Relaxed structures: amorphous SiO2/HfO2 with an oxide layer of 75% Pr and 25% Ta

Each slab has the added oxide between SiO2 below and HfO2 above. Learned potentials melted, quenched and relaxed it. DFT then relaxed only its middle, for up to 12 steps.

A slab (Hf24O110Pr6Si24Ta2), relaxed in r2SCAN:
166
Lattice="10.5 0 0 0 10.5 0 0 0 30" pbc="T T F"
O 0.493 5.216 5.332
O 2.573 7.153 5.52
O 10.473 7.84 5.775
O 10.097 2.412 5.936
Si 1.056 6.641 5.958
O 5.292 7.533 6.04
O 3.752 9.564 6.072
O 7.954 8.522 6.185
Si 0.107 3.94 6.324
O 7.368 5.939 6.4
Si 3.743 7.962 6.372
O 5.491 1.182 6.539
Si 6.806 7.455 6.656
Si 9.496 8.738 6.728
O 10.063 10.273 6.662
O 2.925 1.389 6.811
Si 4.159 0.345 6.964
Si 9.605 1.288 7.044
O 1.523 3.655 7.028
O 8.011 1.134 7.072
O 6.892 3.44 7.193
O 9.396 4.462 7.262
Si 7.82 4.749 7.425
Si 6.64 1.864 7.47
O 1.114 6.364 7.55
Si 2.595 2.684 7.702
O 3.295 7.754 7.937
O 3.906 3.559 8.021
O 6.683 7.696 8.267
O 9.544 8.254 8.289
O 10.08 1.79 8.538
O 5.128 5.672 8.489
O 4.412 10.347 8.501
Si 2.109 6.927 8.682
O 7.615 5.301 8.944
O 6.284 1.548 9.035
O 2.072 2.208 9.138
Si 4.027 4.717 9.142
O 0.899 10.119 9.064
Si 6.416 6.373 9.152
O 2.708 5.604 9.408
Si 0.8 1.2 9.452
Si 0.032 8.789 9.497
Si 5.301 0.443 9.71
O 1.243 7.694 9.792
O 6.17 9.691 10.305
O 4.617 4.26 10.579
O 6.182 7.017 10.662
O 4.419 1.083 10.85
O 9.75 8.809 10.866
O 0.465 1.162 11.025
Si 6.067 8.495 11.363
Si 4.947 4.507 12.149
O 6.596 4.422 12.289
O 4.685 8.767 12.254
Si 10.441 0.498 12.398
O 8.837 0.336 12.474
Pr 10.355 7.27 12.478
O 7.224 8.701 12.484
O 1.559 5.746 12.668
O 4.33 5.922 12.721
Pr 4.571 1.262 13.017
O 0.744 9.671 12.984
O 4.154 3.447 13.051
O 9.207 3.816 13.158
O 8.356 6.298 13.202
Si 7.858 4.763 13.275
Si 7.732 10.018 13.334
O 0.321 1.671 13.452
Si 2.878 6 13.494
O 6.564 0.515 13.794
O 2.829 7.645 13.842
Si 4.142 8.607 13.78
Si 10.176 2.948 14.177
O 3.316 10 14.257
O 8.394 9.331 14.645
O 1.023 3.648 14.781
O 7.234 4.635 14.777
O 0.406 7.61 14.93
O 5.217 8.27 14.891
Ta 1.296 9.231 14.895
O 2.976 5.311 14.998
Pr 7.267 7.344 15.304
O 4.239 2.227 15.426
O 9.201 2.57 15.426
Ta 2.756 3.39 15.61
O 0.158 10.393 15.624
Hf 8.188 4.157 16.433
O 9.628 5.406 16.381
Pr 8.641 0.4 16.51
O 2.022 1.732 16.487
Pr 3.975 0.189 16.553
O 2.191 9.019 16.626
Pr 1.173 6.194 16.843
O 6.98 9.177 17.002
O 6.998 5.735 17.139
O 2.549 4.059 17.338
O 7.513 2.429 17.397
Hf 1.533 2.183 18.37
O 0.082 3.567 18.444
O 10.412 7.742 18.387
O 0.1 0.57 18.497
O 2.713 0.291 18.571
O 5.323 0.512 18.606
O 2.477 7.413 18.647
O 5.236 7.481 18.738
Hf 1.499 9.108 18.78
Hf 6.494 9.154 18.901
O 5.77 3.951 18.981
Hf 6.615 5.919 19.047
O 7.884 0.169 19.201
Hf 6.705 2.076 19.153
O 8.461 5.359 19.617
O 7.69 7.745 19.669
O 3.003 2.421 19.802
Hf 9.578 7.269 20.113
Hf 3.972 0.416 20.242
Hf 9.56 0.628 20.231
O 8.337 2.438 20.239
Hf 9.778 3.952 20.2
Hf 3.795 7.314 20.199
Hf 4.183 3.99 20.304
O 2.987 5.489 20.256
O 2.779 9.175 20.45
O 10.473 9.212 20.574
O 0.354 2.151 20.718
O 0.217 5.709 20.746
O 5.372 9.369 20.685
O 5.371 2.076 20.772
O 5.457 5.777 20.771
O 4.248 0.455 22.372
O 9.498 0.452 22.368
O 4.248 3.959 22.375
O 9.499 3.953 22.364
O 4.247 7.455 22.375
O 9.497 7.453 22.365
O 1.528 0.452 22.572
O 6.777 0.451 22.559
O 1.529 3.95 22.569
O 6.778 3.951 22.56
O 6.774 7.449 22.567
O 1.528 7.453 22.57
Hf 5.663 2.201 22.85
Hf 0.415 2.201 22.854
Hf 0.415 5.701 22.85
Hf 5.66 5.699 22.858
Hf 0.414 9.201 22.853
Hf 5.663 9.201 22.852
Hf 8.251 3.949 23.95
Hf 8.248 0.449 23.951
Hf 3.002 0.451 23.96
Hf 3 3.951 23.961
Hf 8.252 7.448 23.951
Hf 3 7.452 23.962
O 4.298 2.205 24.327
O 9.546 2.204 24.325
O 4.297 5.702 24.337
O 9.546 5.699 24.322
O 4.299 9.204 24.331
O 9.547 9.198 24.325
O 1.855 2.202 24.386
O 7.104 2.199 24.373
O 1.855 5.702 24.381
O 7.105 5.697 24.379
O 1.856 9.202 24.385
O 7.106 9.202 24.374

A slab (Hf24O110Pr6Si24Ta2), relaxed in r2SCAN:
166
Lattice="10.5 0 0 0 10.5 0 0 0 29" pbc="T T F"
O 1.396 0.926 5.011
O 4.021 1.155 5.052
O 2.792 8.955 5.057
O 6.609 2.054 5.206
O 0.823 3.657 5.316
Si 2.76 0.124 5.471
O 9.337 1.757 5.458
O 4.261 6.503 5.508
O 4.731 3.863 5.581
Si 0.438 2.083 5.701
Si 5.057 2.26 5.739
O 1.676 6.366 5.905
Si 2.963 7.455 5.888
O 9.622 5.495 6.117
Si 7.914 2.068 6.211
Si 0.707 5.04 6.255
Si 5.08 5.308 6.306
O 6.716 5.609 6.319
O 8.079 3.522 6.915
Si 8.201 5.135 6.888
O 2.84 0.066 7.09
O 0.707 1.94 7.283
O 7.493 1.018 7.402
O 5.08 1.998 7.351
O 3.342 8.028 7.365
O 5.368 9.921 7.665
O 1.086 4.467 7.767
O 4.499 5.243 7.835
Si 3.788 9.513 7.858
Si 6.01 0.874 8.081
O 8.447 5.785 8.345
Si 0.792 3.009 8.486
O 9.793 3.413 9.127
Si 4.211 5.6 9.398
O 3.564 9.283 9.437
Si 8.981 4.787 9.576
O 2.824 6.499 9.569
O 6.145 0.871 9.685
O 8.549 10.23 9.655
O 1.682 2.648 9.801
O 5.11 6.928 9.967
O 10.458 8.342 9.951
O 0.533 0.486 10.078
Si 3.671 7.807 10.107
Si 9.966 9.838 10.339
O 7.659 4.565 10.416
O 10.098 5.695 10.386
O 4.358 4.422 10.5
Si 7.411 0.443 10.595
Si 1.096 1.693 11.015
Si 10.213 7.141 11.035
O 7.979 1.778 11.276
O 3.321 8.187 11.597
O 8.684 7.472 11.709
O 7.093 9.785 11.736
O 2.15 1.014 12.023
O 4.445 2.172 12
O 10.462 2.369 12.002
Si 4.052 3.8 12.042
O 9.674 9.818 11.96
Pr 6.827 5.741 12.131
O 0.849 7.225 12.172
Si 8.358 8.963 12.411
Si 8.856 2.419 12.473
O 2.542 3.995 12.539
Si 3.529 1.144 12.866
O 8.555 3.968 12.874
Si 3.997 8.504 13.003
O 5.131 4.468 13.072
O 5.361 7.706 13.249
O 4.086 10.132 13.169
Si 1.307 7.396 13.731
O 8.519 1.632 13.853
O 2.924 7.676 13.993
O 8.164 8.706 13.951
O 3.278 1.874 14.312
Pr 1.052 3.635 14.316
O 0.544 8.702 14.329
O 0.73 6.116 14.516
O 7.307 6.002 14.59
O 0.664 1.295 14.98
Pr 7.616 3.638 15.028
O 5.887 1.797 15.208
Pr 7.441 10.491 15.299
Pr 5.168 6.775 15.399
Pr 9.17 6.98 15.529
Ta 4.369 2.807 15.659
Ta 0.739 10.143 15.677
O 9.581 4.339 15.94
O 2.71 3.926 15.953
O 5.523 4.316 15.977
O 6.058 8.8 16.057
O 2.459 9.595 16.096
O 9.455 9.484 16.174
O 4.315 2.466 17.506
O 7.695 2.753 17.59
O 0.692 0.072 17.747
O 4.184 7.798 17.674
O 7.954 7.87 17.738
O 0.714 2.785 17.759
O 7.645 5.267 17.769
O 0.669 8.044 17.803
O 7.621 10.475 17.809
O 0.756 5.311 17.857
Hf 2.358 4.028 18.045
Hf 9.513 3.968 17.977
O 4.218 5.099 17.991
O 4.295 10.345 17.967
Hf 6.025 4.014 18.145
Hf 5.948 9.108 18.066
Hf 2.562 9.154 18.092
Hf 9.466 9.187 18.261
Hf 0.734 1.42 19.31
Hf 7.692 1.377 19.302
Hf 4.248 1.271 19.37
O 2.561 2.495 19.432
Hf 0.736 6.643 19.374
Hf 4.203 6.56 19.37
Hf 7.78 6.576 19.356
O 5.939 2.5 19.503
O 9.432 2.478 19.472
O 5.998 7.683 19.493
O 2.503 7.73 19.586
O 9.454 5.202 19.722
O 9.492 7.749 19.73
O 9.466 0.01 19.795
O 2.436 5.218 19.808
O 6.034 5.196 19.814
O 2.435 10.471 19.757
O 6.014 10.466 19.823
O 0.724 1.117 21.468
O 4.234 1.117 21.471
O 7.724 1.118 21.471
O 0.729 6.368 21.468
O 4.232 6.366 21.47
O 7.726 6.368 21.47
O 0.729 3.837 21.657
O 4.231 3.836 21.66
O 7.733 3.838 21.661
O 0.725 9.088 21.672
O 4.228 9.088 21.669
O 7.723 9.087 21.67
Hf 2.48 4.951 21.946
Hf 5.981 4.954 21.946
Hf 9.48 4.952 21.948
Hf 2.476 10.199 21.953
Hf 5.976 10.204 21.958
Hf 9.473 10.2 21.955
Hf 0.727 2.365 23.052
Hf 4.229 2.365 23.053
Hf 7.729 2.366 23.055
Hf 0.725 7.611 23.058
Hf 4.227 7.612 23.058
Hf 7.723 7.612 23.059
O 2.477 1.065 23.425
O 5.977 1.069 23.434
O 9.474 1.066 23.427
O 2.476 6.312 23.424
O 5.978 6.314 23.428
O 9.477 6.314 23.426
O 2.477 3.507 23.471
O 5.979 3.512 23.473
O 9.481 3.51 23.477
O 2.476 8.755 23.48
O 5.974 8.759 23.487
O 9.472 8.756 23.482

A slab (Hf24O110Pr6Si24Ta2), relaxed in r2SCAN:
166
Lattice="10.5 0 0 0 10.5 0 0 0 29" pbc="T T F"
O 1.267 0.123 5.004
O 0.49 7.967 5.109
O 6.557 0.323 5.199
O 2.345 2.781 5.176
O 9.202 10.196 5.245
O 3.813 0.568 5.316
O 9.549 5.747 5.497
Si 2.338 1.19 5.634
O 5.148 8.707 5.605
Si 0.176 9.542 5.576
O 1.743 5.409 5.661
O 7.135 4.186 5.822
O 4.388 4.452 5.889
Si 0.481 6.482 5.894
O 7.004 6.656 5.918
Si 5.132 10.328 5.861
Si 2.765 4.144 6.031
Si 7.849 10.387 6.129
Si 8.097 5.47 6.198
Si 6.256 7.944 6.536
Si 5.749 4.013 6.713
O 7.51 8.94 6.8
O 1.971 1.234 7.217
O 0.181 9.492 7.19
O 5.652 2.505 7.267
O 7.8 0.941 7.391
O 5.297 0.058 7.487
O 0.517 6.892 7.468
O 2.685 3.723 7.601
O 8.501 5.274 7.773
O 5.387 7.601 7.867
Si 6.307 1.23 8.038
O 5.978 4.854 8.103
Si 2.272 2.344 8.347
Si 0.326 8.301 8.259
Si 7.387 5.003 8.939
O 9.38 8.056 9.131
O 3.573 1.792 9.261
O 1.056 2.673 9.317
Si 5.449 7.016 9.366
O 1.3 8.858 9.439
O 4.187 6.029 9.527
O 6.272 1.481 9.609
O 6.914 6.386 9.689
O 7.788 3.816 9.874
Si 4.768 1.537 10.308
O 0.224 0.625 10.539
O 2.224 4.579 10.509
O 5.292 8.058 10.636
O 7.493 9.396 10.602
Si 8.75 8.242 10.662
Pr 8.857 1.996 10.772
Si 1.283 3.292 10.838
Si 3.289 5.704 10.809
Si 0.751 9.672 10.792
O 4.839 0.078 11.041
O 2.556 7.054 11.222
O 10.328 3.828 11.272
Si 5.985 9.383 11.314
O 4.79 2.622 11.47
O 9.995 8.896 11.456
O 8.372 7.012 11.676
O 1.992 2.328 11.881
O 4.28 5.201 12.021
O 1.949 9.455 11.975
Si 2.135 7.88 12.54
Si 4.803 3.764 12.639
O 7.831 1.912 12.77
Pr 9.92 5.576 12.884
O 6.095 9.235 12.895
O 6.328 4.166 12.978
Pr 6.305 6.731 13.107
Pr 3.123 0.948 13.244
O 0.841 7.269 13.189
O 3.424 7.804 13.549
O 9.753 3.26 13.826
O 3.983 3.153 13.866
Ta 7.702 3.208 14.123
O 7.957 5.388 14.334
O 4.848 5.947 14.809
Si 3.528 6.869 14.927
O 7.183 7.887 14.947
O 1.663 1.081 14.991
O 6.402 2.249 15.004
O 2.297 5.794 15.021
O 4.317 0.121 15.265
Pr 6.644 10.146 15.325
Hf 0.045 2.314 15.395
O 9.179 0.497 15.538
O 10.162 6.083 15.532
O 8.651 3.239 16.009
O 1.094 3.857 16.047
Si 1.069 5.462 16.033
Hf 8.257 6.68 16.006
O 3.433 7.881 16.144
Pr 4.506 3.737 16.167
Hf 2.887 0.135 16.592
O 1.22 9.412 16.689
O 8.92 8.525 16.933
Ta 10.066 10.138 16.993
O 3.196 2.017 17.3
O 0.257 1.523 17.372
O 7.223 5.676 17.42
O 6.226 2.854 17.537
O 1.384 6.071 17.507
O 4.228 5.658 17.706
O 6.516 9.277 17.738
Hf 8.075 3.8 17.815
Hf 3.037 7.361 18.101
O 3.538 9.421 18.136
O 9.902 4.122 18.623
O 9.597 10.227 18.837
O 8.392 2.103 18.898
Hf 8.216 8.728 18.954
O 9.414 7.089 19.073
Hf 5.554 5.636 19.244
Hf 10.423 2.138 19.308
Hf 3.11 2.311 19.3
Hf 0.334 5.842 19.335
Hf 5.229 9.387 19.318
O 4.597 0.897 19.384
Hf 6.275 2.102 19.383
O 4.549 3.709 19.457
O 4.477 7.425 19.481
O 1.625 0.941 19.702
O 1.769 7.207 19.744
O 1.582 3.69 19.765
O 7.018 4.119 19.775
O 6.872 7.502 19.825
O 6.949 0.134 19.858
O 0.364 2.171 21.443
O 5.61 2.177 21.448
O 0.356 5.675 21.447
O 5.608 5.671 21.433
O 0.357 9.165 21.448
O 5.611 9.166 21.441
O 2.888 2.169 21.642
O 8.137 2.173 21.636
O 2.882 5.671 21.635
O 8.135 5.673 21.645
O 2.885 9.169 21.636
O 8.136 9.174 21.649
Hf 1.773 0.419 21.927
Hf 7.024 0.423 21.932
Hf 1.772 3.92 21.926
Hf 7.021 3.924 21.927
Hf 1.767 7.42 21.93
Hf 7.023 7.422 21.927
Hf 4.356 2.171 23.031
Hf 9.608 2.173 23.025
Hf 4.358 5.67 23.018
Hf 9.606 5.672 23.034
Hf 4.356 9.168 23.024
Hf 9.608 9.172 23.035
O 0.401 0.422 23.398
O 5.65 0.42 23.399
O 0.401 3.924 23.398
O 5.651 3.927 23.399
O 0.4 7.423 23.408
O 5.649 7.417 23.394
O 3.21 0.418 23.455
O 8.461 0.429 23.46
O 3.21 3.922 23.452
O 8.459 3.921 23.455
O 3.209 7.42 23.451
O 8.458 7.423 23.46

A slab (Hf24O110Pr6Si24Ta2), relaxed in r2SCAN:
166
Lattice="10.5 0 0 0 10.5 0 0 0 30" pbc="T T F"
O 7.506 3.908 5.352
O 5.923 6.235 5.542
O 10.264 2.8 5.629
Si 8.931 3.667 6.138
Si 6.281 4.722 6.113
O 4.933 3.802 6.185
O 3.517 6.931 6.17
O 5.306 8.948 6.183
O 1.143 0.468 6.259
O 2.437 2.69 6.266
O 9.44 5.187 6.448
Si 5.055 7.336 6.407
O 4.754 1.205 6.477
Si 0.943 2.064 6.545
O 1.452 8.335 6.665
Si 3.985 2.627 6.814
O 1.377 5.684 6.99
Si 4.836 10.209 7.142
Si 2.263 7.018 7.173
Si 1.723 9.815 7.244
O 8.547 2.899 7.521
O 6.855 5.044 7.602
O 3.308 9.922 7.569
Si 10.419 5.594 7.669
O 5.298 7.05 7.994
O 0.447 2.175 8.114
O 3.798 2.827 8.418
O 10.167 6.987 8.445
O 5.816 10.239 8.448
Si 6.586 6.3 8.586
Si 9.658 3 8.699
O 7.691 7.498 8.652
O 1.031 9.946 8.666
O 2.628 7.058 8.754
O 10.247 4.505 8.851
Si 9.068 7.508 9.536
Si 5.905 0.149 9.969
Si 4.149 2.729 10.009
O 6.154 5.644 9.972
O 9.207 2.449 10.134
O 9.748 8.872 10.125
O 5.343 1.662 10.217
Si 0.78 9.439 10.166
Si 2.491 6.886 10.332
O 7.404 0.074 10.551
O 5.04 9.526 10.749
O 2.817 2.137 10.802
O 4.032 6.816 10.799
O 1.703 8.257 10.816
O 4.372 4.099 10.874
O 1.617 5.662 10.875
O 8.761 6.634 10.871
O 1.115 0.135 11.242
Si 5.068 5.638 11.284
O 7.941 4.193 11.598
Si 8.943 2.945 11.678
Si 2.353 0.989 11.912
Si 7.919 5.758 12.021
Si 7.745 0.134 12.144
O 6.338 6.069 12.295
Pr 2.03 4.135 12.421
Si 4.853 9.636 12.35
O 3.602 0.157 12.493
O 8.175 1.705 12.48
O 10.269 3.265 12.504
O 9.007 9.806 12.622
O 4.062 5.535 12.897
O 6.287 10.269 12.909
O 4.427 8.271 13.043
O 1.796 1.821 13.142
Pr 10.275 7.687 13.323
O 8.714 6.101 13.358
Si 3.721 6.95 13.694
O 2.089 6.95 13.806
Pr 10.238 1.013 14.169
O 9.713 9.318 14.944
O 4.25 6.968 15.221
O 10.451 6.862 15.598
O 8.757 1.898 15.747
O 1.535 0.977 15.796
O 4.323 2.074 16.08
Pr 6.115 5.746 16.105
O 7.829 7.139 16.281
Ta 9.348 8.217 16.444
Pr 2.17 6.856 16.476
Pr 6.381 1.002 16.615
Si 9.095 3.076 16.794
O 0.075 3.736 16.804
O 7.747 4.02 16.836
Ta 2.934 1.187 16.91
O 4.044 4.979 16.963
O 7.851 9.683 17.008
O 4.124 10.137 17.036
O 0.73 8.798 17.082
O 2.562 2.692 18.284
O 9.015 2.551 18.397
O 9.329 7.963 18.55
O 5.864 2.837 18.553
O 2.1 5.408 18.581
O 6.045 5.424 18.631
O 2.63 8.029 18.623
O 2.312 0.176 18.711
Hf 4.184 4.136 18.688
O 5.873 8.161 18.675
O 6.026 0.216 18.779
Hf 0.614 4.089 18.777
O 9.378 5.163 18.845
O 9.5 10.465 18.91
Hf 7.57 4.067 19.033
Hf 0.677 9.283 18.985
Hf 4.22 9.303 18.994
Hf 7.66 9.303 19.005
O 0.613 2.595 20.132
Hf 9.405 6.646 20.233
Hf 2.428 6.678 20.226
Hf 5.901 6.758 20.221
Hf 9.365 1.397 20.25
Hf 2.387 1.502 20.265
Hf 5.851 1.558 20.286
O 4.086 2.613 20.392
O 0.661 7.809 20.367
O 7.628 2.621 20.49
O 4.112 5.311 20.462
O 7.68 7.811 20.462
O 4.144 0.077 20.636
O 4.172 7.846 20.556
O 0.721 0.122 20.749
O 7.661 0.081 20.707
O 0.669 5.289 20.683
O 7.609 5.316 20.698
O 2.4 6.458 22.34
O 5.897 6.463 22.339
O 9.404 6.459 22.343
O 2.401 1.211 22.356
O 5.902 1.215 22.356
O 9.402 1.21 22.357
O 2.401 3.929 22.541
O 5.903 3.934 22.543
O 9.405 3.929 22.538
O 2.4 9.184 22.547
O 9.4 9.183 22.547
O 5.902 9.187 22.55
Hf 0.653 5.046 22.822
Hf 4.151 5.045 22.821
Hf 7.654 5.045 22.819
Hf 0.651 10.298 22.839
Hf 4.151 10.298 22.838
Hf 7.652 10.299 22.84
Hf 2.402 2.461 23.938
Hf 5.903 2.463 23.938
Hf 9.404 2.463 23.937
Hf 2.4 7.704 23.929
Hf 5.9 7.705 23.929
Hf 9.401 7.707 23.93
O 0.654 1.164 24.315
O 4.152 1.163 24.314
O 7.652 1.166 24.315
O 0.654 6.409 24.299
O 4.149 6.408 24.297
O 7.649 6.411 24.293
O 0.651 3.608 24.356
O 4.151 3.606 24.354
O 7.655 3.608 24.353
O 4.149 8.849 24.358
O 0.649 8.851 24.36
O 7.652 8.851 24.362

A slab (Hf24O110Pr6Si24Ta2), relaxed in r2SCAN:
166
Lattice="10.5 0 0 0 10.5 0 0 0 30" pbc="T T F"
O 0.204 5.249 5.442
O 2.096 7.242 5.575
O 9.776 2.42 5.697
O 7.091 1.838 5.842
O 10 7.893 5.797
O 7.37 8.236 5.78
O 4.869 7.239 5.911
O 8.949 10.359 5.906
Si 0.604 6.722 6.062
Si 8.625 1.405 6.328
Si 10.411 3.842 6.279
O 4.255 3.054 6.447
Si 3.409 7.758 6.42
Si 8.78 8.806 6.379
O 3.461 9.398 6.444
Si 6.324 7.329 6.633
Si 5.748 2.313 6.73
O 7.015 5.874 6.822
O 1.421 3.504 6.862
O 9.135 4.276 7.191
O 5.224 0.851 7.251
O 2.651 1.291 7.438
Si 2.862 2.906 7.368
Si 3.783 0.12 7.475
O 6.499 3.457 7.602
Si 7.624 4.631 7.646
O 0.657 6.54 7.68
O 3.221 7.095 7.898
O 8.755 1.414 7.972
O 8.639 8.682 8.027
O 6.136 8.044 8.096
Si 1.826 6.92 8.721
O 3.176 3.6 8.827
O 3.758 9.966 8.936
Si 7.291 8.768 8.986
O 7.843 4.937 9.21
O 7.026 10.352 9.234
Si 8.102 1.045 9.391
O 1.851 8.268 9.622
O 1.942 5.703 9.751
O 7.429 2.366 10.003
Si 3.052 4.601 10.056
Si 2.62 9.635 10.066
O 1.356 0.161 10.213
O 9.264 0.508 10.339
Si 7.952 3.853 10.45
O 7.363 8.027 10.413
O 4.503 5.239 10.45
O 9.368 3.776 11.141
Si 0 10.336 11.058
O 2.503 3.751 11.305
O 10.296 8.74 11.28
O 3.346 9.7 11.534
O 6.814 4.254 11.567
Si 5.484 5.146 11.74
Si 7.188 7.742 12.009
O 5.989 6.614 12.215
O 0.064 0.503 12.543
O 3.624 1.717 12.507
O 0.591 6.377 12.53
Si 10.179 7.67 12.518
O 8.613 7.177 12.556
Si 3.257 3.28 12.658
O 4.64 4.211 12.836
O 6.864 9.093 12.811
Si 3.486 0.126 12.889
Pr 10.427 4.291 13.038
O 4.817 10.351 13.711
O 2.2 3.582 13.796
O 0.108 8.603 13.827
O 2.184 10.374 13.848
Si 0.546 10.194 13.874
Si 6.252 9.722 14.221
O 8.563 4.509 14.389
Pr 6.772 3.018 14.498
O 7.182 0.459 14.759
O 10.366 0.195 15.21
O 5.934 8.539 15.244
O 0.3 3.467 15.817
O 5.297 4.425 15.772
Pr 2.176 4.804 15.808
O 0.079 6.03 15.918
O 8.352 2.813 16.252
Ta 9.245 4.603 16.311
O 6.033 1.96 16.469
Pr 10.396 8.296 16.645
Pr 1.117 1.394 16.725
Pr 5.588 6.874 16.683
O 7.846 5.943 16.807
Hf 7.91 0.917 16.88
O 3.128 2.923 16.91
O 8.327 9.438 17.005
O 1.805 9.624 17.047
O 3.374 6.137 17.075
Ta 5.043 3.297 17.326
O 9.746 0.964 18.078
O 9.409 4.531 18.292
O 6.401 4.36 18.446
O 6.994 0.547 18.64
O 4.633 1.765 18.602
O 1.315 7.64 18.685
O 9.192 7.602 18.697
O 3.914 7.888 18.72
O 1.546 4.304 18.814
O 6.582 7.654 18.762
O 4.031 4.312 18.885
Hf 2.538 9.399 18.925
O 1.822 0.938 18.961
Hf 7.993 5.875 18.969
Hf 7.932 9.258 19.026
Hf 2.812 6.076 19.078
Hf 2.85 2.683 19.378
Hf 0 0.953 20.147
O 4.233 9.864 20.125
Hf 5.585 0.981 20.239
Hf 0.033 4.233 20.239
O 9.464 2.572 20.319
Hf 0.07 7.695 20.322
Hf 5.214 7.973 20.31
O 9.472 9.63 20.257
Hf 5.463 4.285 20.39
O 9.415 5.925 20.494
O 4.241 6.153 20.522
O 6.795 5.905 20.694
O 1.471 6.114 20.744
O 1.468 9.38 20.655
O 6.699 9.503 20.723
O 1.407 2.601 20.802
O 6.685 2.628 20.759
O 4.143 2.601 20.857
O 0.308 0.811 22.408
O 5.557 0.81 22.409
O 0.307 4.309 22.405
O 5.557 4.31 22.41
O 0.306 7.815 22.407
O 5.557 7.809 22.407
O 2.836 0.814 22.602
O 8.086 0.807 22.607
O 2.836 4.313 22.604
O 8.084 4.306 22.604
O 2.835 7.815 22.599
O 8.085 7.811 22.605
Hf 1.721 2.563 22.89
Hf 6.97 2.557 22.893
Hf 1.721 6.065 22.887
Hf 6.971 6.059 22.892
Hf 1.718 9.564 22.888
Hf 6.97 9.56 22.893
Hf 4.305 0.811 23.994
Hf 9.558 0.809 23.995
Hf 4.307 4.312 23.995
Hf 9.558 4.308 23.991
Hf 4.305 7.813 23.99
Hf 9.557 7.812 23.993
O 0.353 2.563 24.363
O 3.16 2.564 24.419
O 5.602 2.56 24.367
O 8.411 2.56 24.421
O 0.354 6.064 24.36
O 3.161 6.065 24.414
O 5.603 6.064 24.366
O 8.413 6.059 24.416
O 0.349 9.564 24.363
O 3.154 9.564 24.418
O 5.596 9.56 24.361
O 8.406 9.56 24.426
